Relaxed point defects in Al2MgSiP4 (Pmn21)

Each is one defect in a periodic cell, named by the atoms that it adds and removes. Nearby atoms may have rearranged, and its site needn't be the most stable one. Unless it was free, the lattice is the bulk crystal's, which may come from another functional.

Si in place of one Al atom (Al39Mg20P80Si21, charge +1), relaxed in r2SCAN:
160
Lattice="15.7328 0 0 7.8664 -6.643 -12.7098 7.8664 13.286 -6.3549" pbc="T T T"
P 19.654 5.34 -16.81
P 27.527 5.339 -16.816
P 13.912 2.218 -16.693
P 17.551 2.215 -16.689
P 21.778 2.219 -16.694
P 25.418 2.224 -16.693
P 15.726 5.652 -16.553
P 23.596 5.662 -16.55
Mg 19.666 1.055 -15.912
Mg 27.53 1.063 -15.921
Si 15.73 1.181 -15.894
Si 23.603 1.19 -15.895
Al 13.77 4.434 -15.887
Al 17.673 4.432 -15.881
Al 21.654 4.44 -15.892
Al 25.542 4.443 -15.888
Mg 19.682 7.695 -15.909
Mg 27.523 7.695 -15.908
Si 15.719 7.812 -15.93
Si 23.601 7.82 -15.893
P 15.748 7.956 -13.672
P 15.726 1.304 -13.638
P 23.598 1.297 -13.636
P 23.601 7.948 -13.638
P 9.967 -2.295 -13.485
P 13.619 -2.211 -13.52
P 17.845 -2.221 -13.517
P 21.481 -2.215 -13.52
P 13.611 4.41 -13.513
P 17.84 4.423 -13.51
P 21.483 4.422 -13.518
P 25.708 4.421 -13.512
P 11.767 0.946 -13.378
P 19.659 0.977 -13.37
P 11.805 7.616 -13.371
P 19.662 7.621 -13.377
Si 9.847 -4.435 -12.714
Al 13.744 -4.413 -12.698
Al 17.719 -4.441 -12.713
Al 21.614 -4.419 -12.698
Si 11.809 -1.204 -12.692
Si 19.659 -1.182 -12.712
Mg 15.741 -1.053 -12.733
Mg 23.574 -1.056 -12.729
Al 13.732 2.181 -12.715
Al 17.712 2.199 -12.707
Al 21.608 2.198 -12.712
Al 25.576 2.202 -12.706
Si 11.797 5.454 -12.713
Si 19.664 5.456 -12.719
Mg 15.726 5.587 -12.742
Mg 23.596 5.584 -12.734
Al 13.751 8.847 -12.727
Al 17.724 8.839 -12.709
Al 21.614 8.842 -12.715
Al 25.591 8.84 -12.715
P 19.664 -1.309 -10.457
P 11.798 5.333 -10.456
P 19.665 5.342 -10.462
P 9.695 -4.423 -10.418
P 11.81 -1.305 -10.445
P 13.913 -4.423 -10.332
P 17.55 -4.426 -10.338
P 21.773 -4.416 -10.334
P 9.687 2.218 -10.332
P 13.911 2.214 -10.34
P 17.55 2.218 -10.331
P 21.778 2.219 -10.336
P 13.913 8.864 -10.345
P 17.551 8.861 -10.337
P 21.777 8.863 -10.339
P 25.417 8.857 -10.34
P 7.863 -0.973 -10.198
P 15.736 -0.98 -10.195
P 15.729 5.67 -10.197
P 23.596 5.665 -10.193
Al 9.81 -2.179 -9.554
Mg 19.665 1.058 -9.559
Mg 11.8 7.698 -9.564
Mg 19.665 7.702 -9.554
Al 13.801 -2.201 -9.521
Al 17.678 -2.204 -9.532
Al 21.65 -2.19 -9.527
Mg 11.801 1.071 -9.545
Si 7.865 1.192 -9.535
Si 15.729 1.181 -9.538
Al 9.809 4.444 -9.534
Al 13.787 4.439 -9.537
Al 17.676 4.447 -9.542
Al 21.65 4.444 -9.536
Si 15.728 7.83 -9.541
Si 23.596 7.825 -9.541
Al 9.814 11.075 -9.543
Al 13.783 11.088 -9.545
Al 17.675 11.083 -9.536
Al 21.642 11.084 -9.54
P 7.868 1.305 -7.278
P 15.732 1.304 -7.279
P 7.859 7.947 -7.285
P 15.716 7.974 -7.284
P 5.753 -2.212 -7.156
P 9.982 -2.235 -7.18
P 13.624 -2.217 -7.15
P 17.84 -2.22 -7.154
P 9.981 4.429 -7.158
P 13.622 4.426 -7.155
P 17.837 4.44 -7.161
P 21.481 4.427 -7.157
P 9.959 11.056 -7.164
P 13.591 11.116 -7.164
P 17.843 11.076 -7.161
P 21.479 11.073 -7.164
P 11.801 0.982 -7.004
P 19.668 0.98 -7.016
P 11.796 7.629 -7.021
P 19.657 7.627 -7.011
Si 11.798 -1.184 -6.369
Si 19.66 -1.18 -6.364
Mg 7.873 -1.06 -6.383
Mg 15.735 -1.053 -6.367
Al 5.88 2.203 -6.359
Al 9.854 2.206 -6.355
Al 17.723 2.209 -6.386
Si 11.802 5.465 -6.362
Si 19.662 5.464 -6.36
Mg 7.865 5.585 -6.384
Mg 15.727 5.604 -6.378
Al 9.845 8.83 -6.355
Al 21.61 8.844 -6.36
Al 13.729 8.872 -6.361
Al 17.713 8.852 -6.36
Si 19.664 12.105 -6.361
Mg 7.861 12.2 -6.372
Mg 15.73 12.228 -6.377
Al 13.753 2.202 -6.348
Si 11.75 12.106 -6.348
P 3.929 -1.303 -4.105
P 11.792 -1.309 -4.112
P 11.803 5.334 -4.105
P 19.663 5.34 -4.095
P 6.047 2.217 -3.976
P 9.684 2.216 -3.977
P 13.931 2.213 -3.956
P 17.571 2.218 -4.001
P 7.866 -0.98 -3.841
P 15.735 -0.972 -3.812
P 7.869 5.664 -3.841
P 15.743 5.664 -3.824
Mg 3.936 1.058 -3.226
Mg 11.799 1.052 -3.211
Si 7.864 1.179 -3.184
Si 15.769 1.191 -3.19
Al 5.924 4.445 -3.192
Al 9.813 4.44 -3.184
Al 13.789 4.446 -3.185
Al 17.68 4.425 -3.198
P 7.848 1.304 -0.924
P 15.806 1.324 -0.888
P 11.817 0.981 -0.667
P 3.853 1.029 -0.649

Mg in place of one Al atom (Al39Mg21P80Si20, charge -1), relaxed in r2SCAN:
160
Lattice="15.7328 0 0 7.8664 -6.643 -12.7098 7.8664 13.286 -6.3549" pbc="T T T"
P 19.679 5.328 -16.813
P 27.539 5.335 -16.805
P 13.913 2.216 -16.683
P 17.553 2.219 -16.686
P 21.781 2.213 -16.682
P 25.42 2.21 -16.682
P 15.742 5.676 -16.536
P 23.605 5.666 -16.542
Mg 27.534 1.048 -15.893
Mg 19.666 1.059 -15.906
Si 15.735 1.183 -15.886
Si 23.595 1.174 -15.886
Al 13.804 4.447 -15.89
Al 17.684 4.448 -15.893
Al 21.655 4.44 -15.886
Al 25.549 4.438 -15.888
Mg 19.659 7.697 -15.909
Mg 27.545 7.705 -15.909
Si 23.598 7.831 -15.889
Si 15.744 7.838 -15.848
P 15.739 1.309 -13.627
P 23.598 1.321 -13.63
P 15.71 7.94 -13.591
P 23.595 7.95 -13.629
P 13.614 -2.226 -13.507
P 17.842 -2.215 -13.503
P 21.484 -2.219 -13.507
P 9.977 -2.1 -13.547
P 13.627 4.444 -13.511
P 17.852 4.427 -13.51
P 21.486 4.432 -13.506
P 25.716 4.428 -13.509
P 11.835 1.016 -13.353
P 19.671 0.983 -13.364
P 11.79 7.629 -13.362
P 19.667 7.624 -13.357
Al 13.759 -4.468 -12.72
Al 21.602 -4.459 -12.721
Mg 9.872 -4.446 -12.721
Al 17.721 -4.442 -12.705
Si 11.791 -1.157 -12.734
Si 19.669 -1.181 -12.715
Mg 15.719 -1.061 -12.733
Mg 23.605 -1.047 -12.728
Al 13.763 2.227 -12.704
Al 17.727 2.203 -12.712
Al 21.616 2.209 -12.71
Al 25.598 2.2 -12.712
Si 11.801 5.467 -12.714
Si 19.668 5.466 -12.707
Mg 15.741 5.584 -12.723
Mg 23.603 5.587 -12.731
Al 13.737 8.843 -12.691
Al 21.61 8.848 -12.705
Al 25.58 8.848 -12.705
Al 17.712 8.852 -12.718
P 11.79 -1.307 -10.466
P 19.666 -1.303 -10.456
P 11.802 5.34 -10.456
P 19.667 5.332 -10.449
P 13.915 -4.427 -10.334
P 17.558 -4.426 -10.327
P 21.787 -4.433 -10.332
P 9.686 2.217 -10.333
P 13.916 2.223 -10.326
P 17.555 2.216 -10.335
P 21.781 2.217 -10.332
P 13.913 8.856 -10.319
P 17.554 8.861 -10.334
P 21.782 8.859 -10.326
P 25.421 8.862 -10.327
P 9.685 -4.429 -10.229
P 7.868 -0.984 -10.18
P 15.731 -0.978 -10.187
P 15.739 5.658 -10.186
P 23.604 5.663 -10.189
Mg 11.799 1.044 -9.564
Mg 19.667 7.7 -9.556
Al 9.814 -2.218 -9.51
Al 13.773 -2.201 -9.544
Al 17.679 -2.201 -9.535
Al 21.654 -2.214 -9.538
Mg 19.667 1.056 -9.549
Si 7.867 1.174 -9.536
Si 15.736 1.184 -9.533
Al 9.817 4.438 -9.532
Al 13.788 4.445 -9.531
Al 17.682 4.434 -9.525
Al 21.657 4.439 -9.532
Mg 11.8 7.701 -9.543
Si 15.738 7.821 -9.533
Si 23.602 7.825 -9.53
Al 9.813 11.091 -9.526
Al 13.792 11.08 -9.519
Al 17.684 11.084 -9.53
Al 21.668 11.085 -9.525
P 7.864 1.307 -7.278
P 15.732 1.307 -7.277
P 7.873 7.95 -7.272
P 15.752 7.92 -7.275
P 5.752 -2.223 -7.156
P 13.613 -2.218 -7.162
P 17.85 -2.218 -7.159
P 9.976 4.419 -7.154
P 13.615 4.427 -7.161
P 17.855 4.408 -7.152
P 21.49 4.425 -7.158
P 10.004 11.075 -7.152
P 17.849 11.059 -7.15
P 9.975 -2.196 -7.13
P 13.651 11.009 -7.149
P 21.493 11.064 -7.147
P 11.795 0.976 -7.02
P 19.663 0.977 -7.007
P 11.802 7.612 -7.003
P 19.672 7.619 -7.015
Si 19.671 -1.186 -6.354
Mg 7.858 -1.053 -6.369
Mg 15.731 -1.063 -6.39
Al 5.88 2.201 -6.353
Al 9.853 2.196 -6.354
Al 13.738 2.203 -6.369
Si 11.795 5.454 -6.355
Si 19.671 5.458 -6.361
Mg 7.868 5.586 -6.371
Mg 15.74 5.564 -6.379
Al 21.615 8.844 -6.352
Al 9.863 8.856 -6.354
Si 11.856 12.087 -6.369
Si 19.669 12.102 -6.355
Mg 7.879 12.25 -6.378
Mg 15.733 12.229 -6.379
Si 11.801 -1.18 -6.345
Al 17.716 2.193 -6.326
Al 13.766 8.808 -6.349
Al 17.726 8.836 -6.35
P 3.939 -1.313 -4.1
P 11.81 -1.302 -4.087
P 11.795 5.339 -4.097
P 19.671 5.335 -4.111
P 6.048 2.218 -3.982
P 9.69 2.218 -3.979
P 13.893 2.224 -4.008
P 17.533 2.218 -3.958
P 15.735 -0.988 -3.86
P 7.868 -0.977 -3.827
P 7.866 5.664 -3.83
P 15.721 5.664 -3.85
Mg 3.929 1.054 -3.189
Mg 11.803 1.063 -3.186
Si 7.869 1.187 -3.177
Si 15.69 1.172 -3.181
Al 5.916 4.438 -3.169
Al 9.811 4.44 -3.171
Al 13.784 4.437 -3.176
Al 17.678 4.46 -3.17
P 15.64 1.27 -0.967
P 7.889 1.308 -0.922
P 4.042 0.909 -0.689
P 11.778 0.979 -0.646

Al in place of one Si atom (Al41Mg20P80Si19, charge -1), relaxed in r2SCAN:
160
Lattice="15.7328 0 0 7.8664 -6.643 -12.7098 7.8664 13.286 -6.3549" pbc="T T T"
P 19.655 5.329 -16.803
P 27.545 5.329 -16.803
P 13.9 2.166 -16.684
P 17.566 2.165 -16.684
P 21.776 2.213 -16.683
P 25.423 2.213 -16.682
P 15.735 5.557 -16.554
P 23.601 5.665 -16.535
Mg 19.675 1.032 -15.904
Mg 27.525 1.032 -15.904
Si 15.733 1.158 -15.889
Si 23.599 1.18 -15.892
Al 13.808 4.4 -15.902
Al 17.66 4.399 -15.902
Al 21.646 4.443 -15.89
Al 25.554 4.442 -15.889
Mg 19.648 7.707 -15.908
Mg 27.552 7.707 -15.908
Al 15.733 7.806 -15.887
Si 23.599 7.832 -15.891
P 15.733 1.295 -13.629
P 23.599 1.294 -13.633
P 23.599 7.948 -13.632
P 9.986 -2.209 -13.52
P 13.617 -2.223 -13.504
P 17.848 -2.224 -13.503
P 21.478 -2.208 -13.522
P 13.619 4.419 -13.513
P 17.845 4.418 -13.513
P 21.486 4.421 -13.51
P 25.711 4.42 -13.509
P 15.732 7.955 -13.546
P 11.8 0.985 -13.367
P 19.664 0.985 -13.367
P 11.81 7.622 -13.355
P 19.653 7.622 -13.356
Al 13.737 -4.452 -12.708
Al 17.728 -4.453 -12.707
Al 9.869 -4.429 -12.698
Al 21.596 -4.428 -12.699
Si 11.801 -1.174 -12.708
Si 19.665 -1.174 -12.708
Mg 15.733 -1.066 -12.725
Mg 23.599 -1.072 -12.717
Al 13.747 2.205 -12.711
Al 17.718 2.204 -12.709
Al 21.615 2.198 -12.71
Al 25.583 2.197 -12.709
Si 11.803 5.458 -12.717
Si 19.663 5.457 -12.717
Mg 15.733 5.602 -12.735
Mg 23.599 5.585 -12.736
Al 13.768 8.841 -12.676
Al 17.698 8.841 -12.674
Al 21.605 8.835 -12.712
Al 25.593 8.835 -12.711
P 11.819 -1.258 -10.45
P 19.648 -1.258 -10.45
P 11.803 5.331 -10.455
P 19.663 5.33 -10.455
P 9.749 -4.391 -10.366
P 21.718 -4.391 -10.367
P 13.909 -4.433 -10.331
P 17.558 -4.434 -10.33
P 9.681 2.219 -10.331
P 13.919 2.225 -10.332
P 17.547 2.225 -10.331
P 21.785 2.219 -10.332
P 13.904 8.869 -10.298
P 17.563 8.869 -10.297
P 21.778 8.858 -10.333
P 25.421 8.858 -10.332
P 7.868 -0.989 -10.18
P 15.734 -0.984 -10.183
P 15.734 5.668 -10.181
P 23.6 5.666 -10.191
Al 9.841 -2.215 -9.552
Al 21.626 -2.214 -9.553
Mg 11.799 7.694 -9.551
Mg 19.668 7.693 -9.551
Al 13.781 -2.204 -9.536
Al 17.686 -2.205 -9.535
Mg 11.804 1.083 -9.546
Mg 19.662 1.083 -9.545
Si 7.866 1.167 -9.538
Si 15.733 1.181 -9.535
Al 9.813 4.44 -9.536
Al 13.795 4.445 -9.53
Al 17.673 4.445 -9.528
Al 21.654 4.441 -9.536
Si 15.733 7.832 -9.524
Si 23.599 7.828 -9.535
Al 9.812 11.081 -9.527
Al 13.783 11.089 -9.517
Al 17.684 11.088 -9.516
Al 21.654 11.082 -9.528
P 7.866 1.298 -7.278
P 15.732 1.303 -7.276
P 7.866 7.944 -7.276
P 15.732 7.949 -7.265
P 5.746 -2.227 -7.161
P 9.985 -2.227 -7.16
P 13.62 -2.222 -7.155
P 17.844 -2.223 -7.154
P 9.978 4.42 -7.158
P 13.618 4.419 -7.153
P 17.846 4.417 -7.152
P 21.486 4.422 -7.158
P 9.981 11.062 -7.155
P 21.483 11.064 -7.156
P 13.622 11.071 -7.142
P 17.842 11.069 -7.141
P 11.798 0.977 -7.004
P 19.666 0.976 -7.004
P 11.798 7.617 -7.011
P 19.665 7.616 -7.01
Si 11.794 -1.192 -6.36
Si 19.671 -1.192 -6.359
Mg 7.866 -1.077 -6.388
Mg 15.733 -1.062 -6.373
Al 5.883 2.197 -6.354
Al 9.85 2.197 -6.353
Si 11.799 5.456 -6.359
Si 19.667 5.455 -6.358
Mg 7.867 5.581 -6.374
Mg 15.733 5.584 -6.381
Al 13.744 8.844 -6.351
Mg 15.733 12.234 -6.366
Al 13.746 2.196 -6.349
Al 17.719 2.195 -6.347
Al 9.854 8.84 -6.348
Al 17.721 8.843 -6.35
Al 21.611 8.841 -6.349
Si 11.798 12.102 -6.35
Si 19.667 12.101 -6.349
Mg 7.866 12.224 -6.349
P 3.931 -1.312 -4.101
P 11.803 -1.312 -4.101
P 11.801 5.318 -4.105
P 19.665 5.318 -4.104
P 6.047 2.209 -3.977
P 9.686 2.21 -3.977
P 13.917 2.213 -3.974
P 17.549 2.213 -3.974
P 7.868 -0.985 -3.834
P 15.734 -0.982 -3.833
P 7.867 5.639 -3.831
P 15.734 5.662 -3.841
Mg 3.931 1.049 -3.204
Mg 11.802 1.049 -3.205
Si 7.866 1.174 -3.178
Si 15.732 1.177 -3.161
Al 5.917 4.429 -3.171
Al 9.816 4.429 -3.17
Al 13.789 4.438 -3.179
Al 17.677 4.437 -3.178
P 7.866 1.308 -0.921
P 15.732 1.311 -0.911
P 3.934 0.968 -0.674
P 11.795 0.968 -0.675
